Relaxed structures from a DFT study of gaseous InClI2; name: chlorodiiodoindium

They can include metastable forms and fragments. An ion may have rearranged or come apart. Learned potentials proposed many of the starting structures.

The neutral form of InClI2 (1 Cl, 2 I and 1 In atoms, singlet), relaxed in ωB97X-D3(BJ):
4
pbc="F F F"
In 0.007 0.026 -0.03
Cl 0.4 1.384 -1.845
I 1.924 -0.356 1.664
I -2.331 -1.054 0.211

The cation of InClI2 (1 Cl, 2 I and 1 In atoms, charge +1, doublet), relaxed in ωB97X-D3(BJ):
4
pbc="F F F"
In 0.079 0.281 -0.373
Cl 0.424 1.616 -2.124
I 1.284 -0.674 1.768
I -1.787 -1.223 0.728

The anion of InClI2 (1 Cl, 2 I and 1 In atoms, charge -1, doublet), relaxed in ωB97X-D3(BJ):
4
pbc="F F F"
In 0.255 -0.418 -0.526
Cl 0.191 1.844 -1.41
I 1.861 -0.377 1.701
I -2.307 -1.05 0.235
